Relaxed structures: amorphous SiO2/HfO2 with an oxide layer of 75% Te and 25% Ti

Each slab has the added oxide between SiO2 below and HfO2 above. Learned potentials melted, quenched and relaxed it. DFT then relaxed only its middle, for up to 12 steps.

A slab (Hf24O112Si24Te6Ti2), relaxed in r2SCAN:
168
Lattice="10.5 0 0 0 10.5 0 0 0 30" pbc="T T F"
O 3.78 10.468 5.279
O 1.109 0.936 5.357
O 6.567 9.819 5.537
O 9.047 0.356 5.568
O 8.426 7.992 5.696
Si 2.573 0.771 6.038
Si 8.095 9.594 6.07
Si 10.237 1.318 6.192
O 10.096 2.97 6.203
O 6.473 6.124 6.194
Si 5.128 10.182 6.203
O 3.135 2.263 6.377
O 8.878 5.301 6.441
Si 7.968 6.648 6.551
O 5.051 3.951 6.722
O 5.435 1.147 6.885
O 4.681 8.892 7.088
Si 4.541 2.48 7.173
Si 9.962 4.317 7.165
Si 5.628 5.337 7.345
O 0.673 5.413 7.444
O 2.347 10.496 7.474
O 10.433 0.871 7.747
O 8.275 9.634 7.682
O 2.32 7.533 7.863
O 4.578 6.407 7.953
O 7.896 7.128 8.121
Si 3.906 7.888 8.102
Si 0.96 6.769 8.338
O 10.276 7.886 8.326
O 6.603 4.826 8.544
Si 1.273 0.52 8.578
O 9.624 3.639 8.612
Si 8.754 8.41 8.634
O 4.354 2.448 8.779
O 1.81 1.888 9.267
O 4.115 8.398 9.618
Si 3.097 2.681 9.774
O 1.079 9.956 9.784
O 1.116 6.445 9.899
O 2.809 4.228 10.106
O 8.458 8.896 10.111
Si 9.678 3.689 10.217
Si 6.854 4.94 10.151
O 8.347 4.553 10.589
O 9.504 2.155 10.763
O 6.578 6.414 10.751
O 0.501 4.246 10.875
Si 1.81 5.378 10.916
O 5.858 3.864 10.951
O 3.359 6.252 11.098
Si 3.772 7.794 11.097
O 3.655 2.178 11.251
Si 1.244 9.54 11.357
O 2.537 8.662 11.678
Si 8.825 9.089 11.66
O 10.398 8.756 11.85
O 5.085 8.059 12.041
O 8.604 0.112 12.161
O 1.427 0.404 12.198
Si 9.103 1.645 12.229
Te 4.413 3.676 12.15
Si 6.466 7.228 12.153
O 1.48 5.653 12.538
O 7.776 8.148 12.45
O 7.923 2.604 12.781
O 10.248 1.838 13.401
O 5.088 2.427 13.374
O 6.385 6.157 13.371
Te 1.575 1.24 13.936
Si 1.684 5.704 14.118
Ti 6.78 2.51 14.171
O 3.202 6.204 14.473
O 1.369 4.154 14.657
Si 6.961 5.745 14.827
O 6.712 4.148 15.024
O 1.512 10.235 14.974
O 8.486 6.161 15.053
O 0.688 6.556 15.072
O 7.335 1.249 15.171
Te 10.14 3.557 15.257
Te 3.055 7.812 15.697
Te 8.812 10.216 15.668
O 0.518 2.027 15.807
O 4.753 8.545 15.799
O 7.27 9.186 15.819
O 6.011 6.3 16.051
O 9.874 8.715 16.417
Hf 9.754 6.75 16.504
O 9.936 4.468 16.942
O 3.299 6.632 17.145
O 3.101 1.274 17.199
O 4.157 3.738 17.222
Hf 6.279 8.193 17.173
O 8.758 0.661 17.272
Ti 5.607 4.859 17.278
Te 1.609 0.13 17.515
O 7.984 7.04 17.602
O 7.145 4.152 17.72
O 2.432 8.971 17.671
Si 3.69 2.492 18.175
O 5.382 6.061 18.7
O 10.322 6.395 18.651
O 4.965 8.748 18.689
O 5.062 1.985 18.835
Hf 8.875 4.029 18.809
O 7.39 9.276 18.762
O 10.16 2.263 18.867
Hf 3.521 7.29 19.068
O 9.888 9.361 19.184
Hf 8.728 0.623 19.273
O 2.546 2.838 19.28
Hf 8.682 7.659 19.403
O 1.74 0.346 19.504
O 7.824 2.579 19.681
O 2.644 5.579 19.72
O 8.071 5.488 19.944
Hf 0.958 2.305 20.324
O 2.035 7.931 20.269
Hf 0.915 6.008 20.381
Hf 5.978 9.317 20.414
Hf 6.012 2.114 20.534
Hf 6.189 5.874 20.593
Hf 0.774 9.381 20.586
O 7.284 0.404 20.653
O 10.499 4.14 20.685
O 7.25 7.709 20.794
O 4.75 7.462 20.944
O 10.159 0.696 21.005
O 5.331 4.058 20.975
O 10.099 7.6 21.034
O 4.815 0.479 21.06
O 0.826 2.332 22.646
O 0.83 5.828 22.645
O 0.829 9.329 22.646
O 6.079 2.332 22.652
O 6.079 5.833 22.653
O 6.082 9.329 22.651
O 3.554 2.334 22.848
O 8.8 2.333 22.84
O 3.552 5.835 22.847
O 8.802 5.835 22.839
O 3.551 9.336 22.848
O 8.804 9.333 22.84
Hf 4.668 0.584 23.14
Hf 9.917 0.584 23.128
Hf 4.668 4.086 23.137
Hf 9.916 4.084 23.126
Hf 4.666 7.586 23.139
Hf 9.918 7.584 23.127
Hf 2.081 2.333 24.233
Hf 7.334 2.331 24.234
Hf 2.08 5.831 24.233
Hf 7.335 5.834 24.234
Hf 2.079 9.332 24.234
Hf 7.336 9.33 24.234
O 0.788 0.583 24.601
O 6.042 0.583 24.609
O 0.787 4.084 24.601
O 6.04 4.086 24.609
O 0.786 7.583 24.601
O 6.04 7.588 24.608
O 3.227 0.584 24.663
O 8.483 0.582 24.656
O 3.228 4.084 24.661
O 8.481 4.084 24.653
O 3.226 7.584 24.662
O 8.483 7.582 24.657

A slab (Hf24O112Si24Te6Ti2), relaxed in r2SCAN:
168
Lattice="10.5 0 0 0 10.5 0 0 0 30" pbc="T T F"
O 0.8 4.905 5.328
O 2.121 7.28 5.312
O 3.674 9.359 5.617
O 4.831 1.484 5.721
O 0.813 2.128 5.673
O 10.127 7.461 5.683
O 3.021 3.514 5.789
Si 0.868 6.426 5.896
O 6.137 9.443 5.952
Si 1.425 3.586 6.076
O 0.05 10.174 6.086
Si 4.831 10.38 6.196
Si 3.241 7.932 6.284
Si 4.372 2.923 6.477
O 5.405 4.219 6.462
O 4.287 6.705 6.468
Si 9.913 8.779 6.636
O 6.742 6.724 6.705
Si 0.687 0.964 6.823
Si 6.857 8.357 6.948
O 8.355 8.876 6.866
Si 5.452 5.758 7.075
O 1.055 6.288 7.514
O 2.126 0.716 7.566
O 1.073 3.748 7.652
O 2.691 8.242 7.801
O 4.603 10.493 7.788
O 10.264 1.556 8.047
O 4.023 2.496 8.02
O 0.096 8.623 8.099
Si 3.498 0.993 8.418
Si 1.317 7.613 8.404
O 6.269 8.581 8.434
O 5.309 5.519 8.682
Si 0.381 2.865 8.806
O 9.652 3.594 9.568
O 1.531 2.582 9.921
O 3.538 0.8 10.019
O 1.446 7.266 9.954
Si 6.575 8.796 9.996
O 3.386 4.46 10.215
Si 4.651 5.47 10.153
O 7.823 9.771 10.393
O 4.002 6.887 10.615
O 6.943 7.347 10.59
O 5.274 9.428 10.684
Si 2.124 3.732 10.908
Si 9.74 4.261 11.046
O 5.891 5.073 11.144
O 8.637 5.432 11.104
Si 2.592 7.551 11.056
O 0.82 4.685 11.226
O 2.749 9.135 11.219
Si 3.959 10.216 11.16
Si 7.177 6.037 11.467
Si 7.89 10.25 11.953
O 6.675 0.847 12.142
O 9.384 3.241 12.238
O 9.241 0.603 12.308
O 2.676 3.1 12.28
O 2.043 6.987 12.459
O 4.081 0.275 12.675
O 7.751 9.018 12.965
O 7.215 6.321 13.07
Si 9.281 1.957 13.201
Si 3.453 3.594 13.613
Ti 6.124 1.616 13.659
O 4.975 3.061 13.664
O 3.419 5.213 13.746
O 5.155 8.296 13.71
Si 2.395 6.452 13.927
O 0.122 1.932 14.13
O 7.907 2.112 14.1
Te 6.818 7.71 14.308
Hf 3.947 9.768 14.47
O 1.024 5.781 14.606
O 2.216 0.32 14.85
O 2.562 2.96 14.829
O 2.767 7.737 14.859
O 5.476 0.516 14.966
Si 1.482 1.747 14.989
O 6.017 6.253 15.415
Te 10.109 6.676 15.532
O 4.122 9.151 16.504
O 1 1.917 16.572
O 9.649 5.266 16.631
O 3.601 5.694 16.554
O 0.686 7.622 16.691
Te 8.692 3.324 16.794
O 7.61 1.584 17
Hf 2.77 7.629 17.017
O 6.957 4.119 17.103
Hf 5.695 5.901 17.304
Te 5.848 2.055 17.428
O 6.749 7.772 17.408
Te 1.148 0.261 17.636
Te 2.696 4.359 17.722
Ti 5.47 8.849 17.899
O 4.436 7.363 18.239
O 5.431 0.337 18.254
O 4.495 4.107 18.323
O 9.996 0.565 18.418
O 2.124 6.023 18.529
O 9.154 3.246 18.578
O 2.168 8.887 18.591
O 2.162 1.07 19.028
O 6.338 2.372 19.27
O 5.978 5.747 19.524
O 2.163 3.808 19.646
O 9.167 5.826 19.69
O 5.751 9.002 19.823
O 9.037 9.017 19.801
Hf 9.373 0.368 20.322
Hf 5.514 0.547 20.363
Hf 5.525 3.914 20.436
Hf 9.283 4.023 20.44
Hf 2.134 5.819 20.584
Hf 2.207 8.967 20.58
O 0.007 2.207 20.695
Hf 2.071 2.162 20.738
O 4.231 2.205 20.725
Hf 5.587 7.256 20.784
O 0.864 7.424 20.802
O 3.479 7.422 20.845
Hf 9.236 7.405 20.816
O 7.415 0.429 21.067
O 7.402 4.216 21.153
O 3.969 4.986 21.199
O 0.615 10.217 21.159
O 3.775 10.214 21.155
O 0.473 4.859 21.252
O 7.387 7.201 21.488
O 2.17 3.513 22.771
O 5.667 3.515 22.773
O 9.169 3.51 22.775
O 2.169 8.761 22.787
O 5.668 8.763 22.787
O 9.168 8.759 22.785
O 2.17 0.787 22.974
O 5.672 0.788 22.976
O 9.17 0.782 22.979
O 2.169 6.04 22.971
O 5.674 6.039 22.976
O 9.171 6.037 22.972
Hf 0.42 4.925 23.257
Hf 3.92 4.928 23.257
Hf 7.422 4.925 23.26
Hf 0.421 10.173 23.27
Hf 3.92 10.175 23.27
Hf 7.419 10.173 23.272
Hf 2.171 2.264 24.356
Hf 5.67 2.263 24.357
Hf 9.171 2.259 24.358
Hf 2.17 7.506 24.366
Hf 5.672 7.508 24.368
Hf 9.172 7.506 24.366
O 0.423 3.554 24.727
O 3.916 3.555 24.727
O 7.416 3.552 24.729
O 0.42 8.801 24.742
O 3.919 8.801 24.742
O 7.415 8.8 24.743
O 0.421 1.115 24.788
O 3.92 1.116 24.787
O 7.42 1.114 24.792
O 0.419 6.359 24.787
O 3.92 6.361 24.786
O 7.425 6.359 24.79

A slab (Hf24O112Si24Te6Ti2), relaxed in r2SCAN:
168
Lattice="10.5 0 0 0 10.5 0 0 0 30" pbc="T T F"
O 8.537 1.519 5.365
O 7.627 9.33 5.401
O 7.318 6.586 5.467
O 8.149 4.062 5.64
O 9.685 7.836 5.597
O 0.241 3.421 5.708
O 1.026 5.926 5.871
Si 9.214 2.897 6.024
O 5.529 4.662 6.012
Si 8.112 7.9 6.031
Si 7.677 0.293 6.096
Si 7.079 5.138 6.201
O 2.837 4.144 6.259
Si 0.442 7.311 6.45
O 6.146 0.677 6.529
Si 1.261 4.443 6.509
O 1.574 8.473 6.716
Si 4.309 4.074 6.937
O 4.557 2.524 7.25
O 8.451 0.153 7.513
O 9.367 2.627 7.622
O 7.882 7.853 7.652
Si 5.653 1.527 7.848
O 7.405 5.312 7.793
O 10.353 6.924 7.901
O 3.285 7.091 8.013
O 0.984 4.418 8.129
Si 2.449 8.462 8.099
Si 8.473 1.536 8.382
O 4.376 4.827 8.372
O 3.362 9.729 8.447
O 7.002 2.208 8.452
Si 7.291 6.694 8.641
O 5.745 7.101 8.79
Si 4.351 6.326 8.948
O 5.106 0.828 9.177
Si 10.473 7.762 9.325
O 1.468 8.361 9.368
O 9.506 9.017 9.492
Si 0.836 4.016 9.7
Si 4.012 10.353 9.794
O 8.911 1.034 9.865
O 1.101 2.428 9.916
O 8.037 6.409 9.989
O 9.852 4.397 10.301
O 7.108 9.622 10.372
Si 8.666 10.021 10.434
O 4.018 6.337 10.521
O 1.94 4.849 10.553
O 2.929 0.677 10.658
O 10.396 6.869 10.677
O 4.667 9.177 10.72
Si 9.215 5.767 10.892
Si 1.705 1.619 11.2
Si 3.007 5.566 11.525
Si 6.117 9.082 11.547
O 0.696 0.554 11.88
O 9.033 9.811 11.994
O 6.697 7.661 12.074
Te 2.198 8.607 12.224
O 2.105 2.711 12.287
O 8.534 5.721 12.342
O 3.872 4.588 12.491
O 2.296 6.681 12.494
O 5.994 10.009 12.836
Te 5.523 3.674 12.904
O 4.709 1.923 12.983
Si 10.246 10.271 12.958
Si 7.368 6.599 13.128
O 3.47 9.217 13.344
O 0.673 8.959 13.394
O 10.337 2.883 13.595
O 6.124 5.659 13.569
Ti 4.847 0.355 13.973
Te 1.634 2.989 14.201
O 9.691 0.518 14.255
O 2.443 1.222 14.33
O 8.116 7.155 14.454
O 8.129 2.906 14.608
O 5.263 3.72 14.771
O 6.314 0.918 15.017
Si 9.595 2.034 14.958
O 3.32 6.441 15.087
Ti 4.968 5.612 15.471
O 4.098 10.184 15.563
O 0.54 2.3 15.786
Te 6.96 2.344 16.021
Te 2.435 0.377 16.138
O 6.189 6.783 16.126
Si 7.815 6.939 16.074
Te 1.914 6.973 16.224
O 8.718 1.598 16.505
O 8.457 5.591 16.746
O 3.327 1.799 16.895
O 4.397 4.917 16.917
O 8.325 8.221 16.9
O 2.792 8.396 17.023
O 2.01 5.949 17.765
O 7.704 3.296 18.518
O 7.694 0.014 18.607
O 10.213 3.394 18.62
Hf 8.952 5.006 18.624
O 10.223 10.408 18.572
O 2.423 10.475 18.614
O 4.969 3.285 18.743
O 9.914 6.911 18.711
Hf 8.908 8.817 18.704
O 4.936 10.416 18.654
O 2.45 3.37 18.754
Hf 3.67 4.975 18.819
O 4.591 6.946 18.777
Hf 8.913 1.646 18.894
Hf 3.688 8.809 18.859
Hf 3.591 1.685 19
O 7.332 5.406 19.81
O 7.324 8.421 19.922
O 2.094 8.436 20.043
Hf 6.346 3.407 20.119
Hf 1.006 10.383 20.139
Hf 6.304 10.434 20.121
Hf 1.031 3.427 20.17
Hf 0.798 6.842 20.202
Hf 6.016 6.902 20.205
O 2.116 5.313 20.27
O 7.455 1.68 20.407
O 2.134 1.619 20.474
O 4.933 1.602 20.631
O 10.13 1.613 20.575
O 4.892 5.092 20.61
O 10.06 5.095 20.602
O 4.865 8.722 20.637
O 10.096 8.708 20.612
O 0.771 3.385 22.286
O 6.018 3.39 22.266
O 0.769 6.89 22.289
O 6.016 6.894 22.268
O 0.77 10.392 22.288
O 6.016 10.401 22.264
O 3.489 3.392 22.47
O 8.743 3.387 22.474
O 3.487 6.894 22.466
O 8.744 6.891 22.476
O 3.487 10.393 22.468
O 8.743 10.39 22.472
Hf 4.606 1.643 22.748
Hf 4.605 5.144 22.749
Hf 4.604 8.645 22.747
Hf 9.861 1.639 22.768
Hf 9.858 5.139 22.771
Hf 9.859 8.641 22.771
Hf 2.025 3.389 23.868
Hf 7.266 3.388 23.855
Hf 2.026 6.891 23.869
Hf 7.266 6.892 23.855
Hf 2.025 10.391 23.869
Hf 7.267 10.392 23.853
O 0.73 1.643 24.246
O 5.974 1.648 24.225
O 0.728 5.14 24.245
O 5.973 5.145 24.222
O 0.73 8.643 24.246
O 5.974 8.65 24.218
O 3.175 1.64 24.286
O 8.416 1.638 24.287
O 3.173 5.143 24.284
O 8.412 5.138 24.286
O 3.174 8.641 24.285
O 8.414 8.642 24.288

A slab (Hf24O112Si24Te6Ti2), relaxed in r2SCAN:
168
Lattice="10.5 0 0 0 10.5 0 0 0 30" pbc="T T F"
O 0.289 7.352 5.405
O 8.168 8.371 5.403
O 5.524 9.154 5.534
O 7.539 0.433 5.563
O 8.546 5.795 5.612
O 2.95 8.216 5.609
O 7.878 3.098 5.939
Si 9.219 7.242 5.937
Si 7.068 9.426 6.005
O 3.415 0.221 6.265
O 9.895 1.526 6.332
O 10.325 4.081 6.31
Si 1.636 7.568 6.331
Si 4.06 9.236 6.264
Si 8.265 1.59 6.44
Si 8.732 4.411 6.431
O 1.94 2.366 6.458
Si 0.412 2.685 6.874
O 2.099 6.208 7.104
Si 2.875 1.327 7.309
O 1.203 8.597 7.521
O 9.375 7.399 7.555
O 7.112 9.356 7.637
O 4.313 8.902 7.815
O 7.849 1.303 8.019
O 4.19 2.051 7.955
O 8.316 4.594 7.975
Si 10.303 8.498 8.318
O 9.588 9.929 8.268
O 1.874 0.763 8.499
O 0.317 2.795 8.503
O 5.764 4.244 8.504
O 3.12 4.274 8.529
Si 2.657 5.803 8.578
Si 8.041 10.284 8.604
Si 4.426 3.384 8.857
O 3.954 6.67 9.034
Si 7.161 4.813 9.07
O 6.882 6.438 9.24
Si 4.137 8.25 9.257
Si 0.962 1.698 9.493
O 1.397 5.853 9.576
O 10.489 8.059 9.872
O 2.878 8.821 10.105
O 6.159 1.689 10.199
O 5.45 8.484 10.191
O 7.734 10.074 10.164
O 10.276 1.059 10.397
O 4.274 3.301 10.502
O 7.742 4.386 10.52
O 1.904 2.39 10.59
Si 0.591 6.743 10.626
Te 7.027 7.605 10.718
Si 6.977 0.77 11.105
O 9.788 5.967 11.158
Si 3.319 2.329 11.33
O 3.766 0.767 11.437
O 9.945 3.399 11.604
Si 8.946 4.639 11.571
Si 2.448 8.626 11.669
Si 9.76 1.804 11.777
O 1.68 7.186 11.766
O 8.211 1.393 11.982
O 6.318 6.57 12.12
O 1.383 9.7 12.226
O 6.144 10.304 12.226
O 3.83 8.871 12.52
Si 4.557 10.346 12.5
O 3.075 2.778 12.908
O 0.107 1.317 13.059
O 8.403 4.888 13.077
Te 10.175 9.733 13.177
O 9.828 7.826 13.666
Te 7.438 6.306 13.936
O 4.271 0.521 13.992
Te 2.609 1.499 14.288
O 6.292 5.083 14.675
O 0.445 9.762 14.866
Te 1.759 4.825 15.167
O 1.282 6.653 15.513
O 5.795 7.461 15.46
O 3.127 2.653 15.62
Hf 10.1 7.978 15.702
O 3.398 5.534 15.887
O 8.864 6.226 15.901
Te 5.503 9.25 15.889
O 8.477 8.955 16.243
O 8.565 1.135 16.396
O 0.754 4.142 16.528
Hf 5.409 5.52 16.524
O 3.755 8.926 16.545
O 8.071 3.895 16.749
O 5.249 3.695 17.138
Hf 2.639 7.218 17.131
Si 8.371 2.415 17.342
Si 8.42 5.415 17.261
O 0.865 8.397 17.269
O 4.611 0.818 17.547
Ti 4.072 2.509 17.742
O 6.158 9.306 17.676
O 6.983 5.956 17.834
Hf 8.132 10.102 17.766
O 4.536 6.621 17.954
O 7.271 1.648 18.341
O 9.627 2.783 18.346
O 2.332 2.913 18.406
O 9.559 5.575 18.423
O 1.953 5.784 18.353
O 2.335 0.178 18.722
O 9.779 0.201 18.684
Hf 0.697 4.125 18.727
Hf 4.257 9.692 18.862
O 2.768 8.232 19.028
O 8.909 8.235 19.085
Hf 0.771 9.398 19.096
O 4.48 2.585 19.604
Hf 5.835 6.585 19.794
O 5.415 8.404 19.91
Hf 2.44 1.631 20.112
Ti 9.388 6.845 20.06
Hf 9.454 1.663 20.174
Hf 6.366 1.89 20.237
Hf 2.308 6.608 20.195
O 0.711 2.78 20.308
O 0.626 7.862 20.36
O 7.877 3.004 20.529
O 0.699 5.366 20.52
O 7.739 6.068 20.511
O 4.197 0.266 20.552
O 7.71 0.355 20.553
O 4.169 5.711 20.557
O 0.76 0.284 20.675
O 2.478 1.48 22.246
O 5.974 1.477 22.244
O 9.477 1.475 22.244
O 2.47 6.729 22.24
O 5.977 6.726 22.242
O 9.479 6.726 22.242
O 2.476 4.202 22.435
O 5.977 4.2 22.436
O 9.477 4.197 22.431
O 9.477 9.45 22.433
O 2.477 9.454 22.436
O 5.976 9.45 22.434
Hf 0.728 0.07 22.727
Hf 4.228 0.071 22.728
Hf 7.727 0.068 22.726
Hf 0.726 5.32 22.724
Hf 4.226 5.318 22.723
Hf 7.728 5.317 22.724
Hf 2.476 2.735 23.828
Hf 5.976 2.733 23.827
Hf 9.477 2.733 23.826
Hf 2.475 7.983 23.824
Hf 5.976 7.983 23.824
Hf 9.477 7.982 23.825
O 0.727 1.442 24.199
O 4.227 1.443 24.201
O 7.726 1.441 24.196
O 0.726 6.691 24.198
O 4.223 6.693 24.191
O 7.728 6.691 24.194
O 0.724 3.884 24.253
O 4.226 3.885 24.253
O 7.728 3.884 24.254
O 0.725 9.133 24.254
O 4.227 9.133 24.253
O 7.726 9.132 24.253

A slab (Hf24O112Si24Te6Ti2), relaxed in r2SCAN:
168
Lattice="10.5 0 0 0 10.5 0 0 0 30" pbc="T T F"
O 8.62 4.161 5.305
O 5.714 4.137 5.497
O 0.747 5.16 5.463
O 2.702 7.331 5.59
O 5.277 7.773 5.777
O 3.892 2.138 5.925
O 7.341 6.293 5.914
Si 7.195 4.681 5.975
Si 10.064 4.243 6.124
O 3.81 9.864 6.102
O 3.202 4.806 6.213
Si 2.022 5.938 6.18
Si 4.367 3.67 6.347
Si 3.845 8.242 6.344
O 0.061 2.708 6.473
Si 6.628 7.547 6.63
O 7.486 8.92 6.563
O 9.301 0.423 6.743
Si 3.911 0.792 6.883
Si 8.727 9.537 7.394
O 7.202 4.192 7.513
O 9.757 8.275 7.476
Si 9.943 1.676 7.598
O 9.688 4.899 7.576
O 1.394 6.51 7.562
O 2.667 0.768 7.893
O 5.21 1.019 7.879
O 4.679 3.568 7.937
O 3.847 7.892 7.948
O 6.277 7.185 8.197
Si 0.535 7.675 8.283
Si 8.517 4.153 8.433
O 8.979 2.593 8.549
O 1.433 8.998 8.526
O 0.371 0.977 8.729
O 8.257 10.079 8.844
Si 1.675 0.043 8.93
Si 5.148 2.332 8.865
Si 4.896 7.31 9.055
O 6.494 2.76 9.669
O 8.325 5.044 9.71
O 4.13 6.018 9.74
O 0.003 7.067 9.675
O 4.057 2.052 10.006
O 2.304 0.003 10.434
O 5.267 8.159 10.375
Si 8.296 10.218 10.461
O 9.774 9.755 10.857
O 7.939 1.185 11.082
Si 3.395 5.623 11.144
O 1.776 5.761 11.101
Si 7.008 2.5 11.202
Si 0.419 6.653 11.172
Si 8.218 5.297 11.277
O 7.379 9.171 11.26
Si 4.134 2.558 11.534
O 7.117 6.473 11.478
Si 6.401 7.949 11.531
O 3.772 4.116 11.56
O 7.765 3.815 11.837
O 9.678 5.784 11.804
Si 2.375 0.275 12.047
O 5.65 2.288 12.086
O 0.684 7.979 12.062
Si 10.438 9.418 12.289
O 3.024 1.742 12.351
O 3.883 6.49 12.403
O 0.843 0.237 12.531
O 5.8 8.063 13.026
O 3.089 9.709 13.017
O 9.526 9.359 13.609
Si 4.672 7.089 13.67
O 0.177 3.713 14.002
Te 1.882 4.472 14.481
O 5.316 5.943 14.656
O 3.686 7.819 14.707
O 9.339 1.314 14.789
Ti 2.873 9.502 14.884
O 4.412 0.153 15.16
O 1.456 0.55 15.229
Te 9.215 3.206 15.198
O 1.203 8.609 15.19
Te 10.222 10.091 15.351
O 1.216 5.807 15.54
O 2.488 3.151 15.663
O 9.014 5.281 15.834
Te 4.944 1.404 16.406
Te 5.141 6.472 16.586
Te 8.527 6.848 16.638
O 10.329 3.054 16.662
O 3.458 5.665 16.826
Hf 1.681 7.292 16.916
Hf 1.48 1.957 17.004
O 6.366 5.107 17.002
O 3.032 8.854 16.992
O 10.174 7.549 17.183
O 6.2 0.386 17.332
O 0.228 0.412 17.425
O 3.391 1.073 17.47
O 8.01 6.515 18.453
O 1.843 3.221 18.607
O 1.736 6.143 18.636
O 8.032 3.818 18.755
O 4.923 6.117 18.833
O 5.029 3.6 18.85
O 1.375 8.639 18.852
O 5.049 8.714 18.864
Hf 3.224 9.78 18.881
Ti 6.676 4.97 19.012
O 8.44 9.268 18.993
Hf 3.252 4.855 19.058
Hf 6.528 10.109 19.243
Hf 10.359 10.069 19.215
O 1.79 0.579 19.691
O 4.645 0.573 19.767
O 9.913 1.366 19.968
O 7.019 1.329 20.136
Hf 1.303 2.402 20.396
Hf 5.131 2.378 20.416
Hf 8.494 2.762 20.366
O 10.104 6.445 20.449
Hf 1.398 7.269 20.41
Hf 4.955 7.406 20.442
Hf 8.488 7.526 20.352
O 6.788 6.296 20.505
O 3.205 6.12 20.68
O 3.202 3.373 20.791
O 3.219 8.741 20.758
O 6.665 3.734 20.907
O 10.271 3.652 20.918
O 6.647 8.859 20.9
O 10.246 8.922 20.917
O 1.458 2.435 22.528
O 4.956 2.441 22.526
O 8.465 2.435 22.528
O 1.461 7.684 22.536
O 4.96 7.689 22.533
O 8.469 7.684 22.537
O 1.459 4.963 22.729
O 4.961 4.967 22.721
O 8.461 4.964 22.725
O 1.457 10.212 22.731
O 4.958 10.214 22.725
O 8.461 10.211 22.73
Hf 3.21 3.852 23.009
Hf 6.71 3.853 23.009
Hf 10.21 3.85 23.014
Hf 3.207 9.101 23.018
Hf 6.708 9.102 23.017
Hf 10.21 9.099 23.022
Hf 1.458 1.19 24.116
Hf 4.957 1.19 24.11
Hf 8.459 1.187 24.114
Hf 1.461 6.435 24.12
Hf 4.962 6.437 24.116
Hf 8.463 6.434 24.119
O 3.209 0.044 24.54
O 6.706 0.044 24.538
O 10.207 0.042 24.544
O 3.207 2.485 24.484
O 6.707 2.484 24.48
O 10.208 2.483 24.489
O 3.214 5.29 24.537
O 6.711 5.29 24.537
O 10.21 5.289 24.541
O 3.209 7.733 24.492
O 6.712 7.732 24.489
O 10.213 7.731 24.498
